Relaxed structures: Ca2Pt7GaP3

One point defect at a time was put into Ca2Pt7GaP3: Pt vacancy (site 1 of 4); Pt vacancy (site 3 of 4). The perfect cell has 26 atoms. Its lattice was held, and the atoms relaxed.

Ca2Pt7GaP3 (I-4m2), relaxed in r2SCAN:
{"group": "I-4m2", "cell": {"a": 4.005, "c": 27.143}, "sites": [["Ca", "4e", 0, 0, 0.3334], ["Ga", "2b", 0, 0, 0.5], ["P", "2d", 0, 0.5, 0.75], ["P", "4e", 0, 0, 0.1224], ["Pt", "2a", 0, 0, 0], ["Pt", "4e", 0, 0, 0.2063], ["Pt", "4f", 0, 0.5, 0.0745], ["Pt", "4f", 0, 0.5, 0.5723]]}

Ca2Pt7GaP3 (I-4m2), relaxed in PBEsol:
{"group": "I-4m2", "cell": {"a": 3.983, "c": 27.004}, "sites": [["Ca", "4e", 0, 0, 0.3336], ["Ga", "2b", 0, 0, 0.5], ["P", "2d", 0, 0.5, 0.75], ["P", "4e", 0, 0, 0.1227], ["Pt", "2a", 0, 0, 0], ["Pt", "4e", 0, 0, 0.2069], ["Pt", "4f", 0, 0.5, 0.0744], ["Pt", "4f", 0, 0.5, 0.5725]]}

A neutral Pt vacancy (site 1 of 4) in Ca2Pt7GaP3 (I-4m2), 26-atom cell, relaxed in r2SCAN:
{"group": "C222", "cell": {"a": 5.665, "b": 27.143, "c": 5.665}, "sites": [["Ca", "4g", 0, 0.1655, 0], ["Ca", "4h", 0, 0.3346, 0.5], ["Ga", "2a", 0, 0, 0], ["Ga", "2c", 0, 0.5, 0.5], ["P", "4g", 0, 0.3783, 0], ["P", "4h", 0, 0.1191, 0.5], ["P", "4k", 0.25, 0.25, 0.2521], ["Pt", "2b", 0, 0.5, 0], ["Pt", "4g", 0, 0.2944, 0], ["Pt", "4h", 0, 0.2043, 0.5], ["Pt", "8l", 0.2474, 0.0699, 0.2526], ["Pt", "8l", 0.2481, 0.4269, 0.7522]]}

A neutral Pt vacancy (site 1 of 4) in Ca2Pt7GaP3 (I-4m2), 26-atom cell, relaxed in PBEsol:
25
Lattice="3.9827 -3.9827 0 -3.9832 -3.9832 -0.0001 1.9912 -1.9915 -13.5018" pbc="T T T"
Pt 0.015 -5.975 -11.604
Pt 3.967 -5.974 -11.602
Pt 1.99 -7.981 -11.532
Pt 1.992 -3.968 -11.535
P 1.991 -5.974 -10.274
P 1.992 -1.993 -10.203
Ca -0.001 -3.983 -9.042
Ca 3.983 -3.983 -9.037
Pt 1.991 -5.974 -7.971
Pt 1.991 -1.992 -7.928
P 0.01 -5.964 -6.751
P -0.011 -2.002 -6.751
Pt 3.983 -3.983 -5.574
Pt -0.001 -3.983 -5.531
Ca 1.991 -5.974 -4.46
Ca 1.991 -1.992 -4.464
P 3.984 -3.983 -3.299
P -0.001 -3.983 -3.227
Pt -2.006 -3.984 -1.967
Pt 2.006 -3.982 -1.97
Pt 0 -5.959 -1.9
Pt 0.001 -2.007 -1.898
Pt 3.981 -3.981 0
Ga -1.992 -1.991 0
Ga 1.992 -1.992 0

A neutral Pt vacancy (site 3 of 4) in Ca2Pt7GaP3 (I-4m2), 26-atom cell, relaxed in r2SCAN:
25
Lattice="4.0055 -4.0055 0 -4.0055 -4.0055 0 2.0027 -2.0027 -13.5715" pbc="T T T"
Pt 2.186 -6.004 -13.522
Pt 5.825 -6.012 -13.522
Ga 4.006 -7.902 -13.437
Ga 4.005 -4.114 -13.437
Pt 0 -6.008 -11.719
Pt 2.003 -8.011 -11.586
Pt 2.003 -4.005 -11.58
P -1.963 -6.007 -10.331
P 1.963 -6.01 -10.331
Ca 0.005 -3.997 -9.135
Ca 4.001 -4.014 -9.135
Pt 2.012 -6.015 -8.021
Pt 1.994 -1.996 -8.021
P 0 -6.008 -6.831
P 0 -2.003 -6.782
Pt 0.048 -7.996 -5.587
Pt -0.048 -4.021 -5.587
Ca 2.004 -5.978 -4.494
Ca 2.001 -2.033 -4.494
P 0.03 -8.008 -3.292
P -0.03 -4.008 -3.292
Pt 2.003 -4.005 -2.084
Pt 0 -6.008 -1.895
Pt -2.003 -4.005 -1.943
Pt 0 -2.003 -1.908

A neutral Pt vacancy (site 3 of 4) in Ca2Pt7GaP3 (I-4m2), 26-atom cell, relaxed in PBEsol:
25
Lattice="3.9827 -3.9827 0 -3.9832 -3.9832 -0.0001 1.9912 -1.9915 -13.5018" pbc="T T T"
Pt 2.147 -5.97 -13.458
Pt 5.817 -5.979 -13.458
Ga 3.983 -7.863 -13.376
Ga 3.982 -4.086 -13.376
Pt -0.001 -5.975 -11.637
Pt 1.991 -7.966 -11.532
Pt 1.991 -3.983 -11.525
P -1.97 -5.973 -10.272
P 1.969 -5.976 -10.272
Ca 0.005 -3.981 -9.089
Ca 3.977 -3.985 -9.089
Pt 2.003 -5.983 -7.964
Pt 1.979 -1.983 -7.964
P 0 -5.975 -6.797
P 0 -1.991 -6.744
Pt 0.052 -7.951 -5.574
Pt -0.053 -3.998 -5.574
Ca 1.992 -5.941 -4.464
Ca 1.99 -2.025 -4.464
P 0.032 -7.964 -3.284
P -0.032 -3.985 -3.284
Pt 1.991 -3.983 -2.062
Pt 0 -5.974 -1.896
Pt -1.992 -3.983 -1.923
Pt 0 -1.992 -1.907
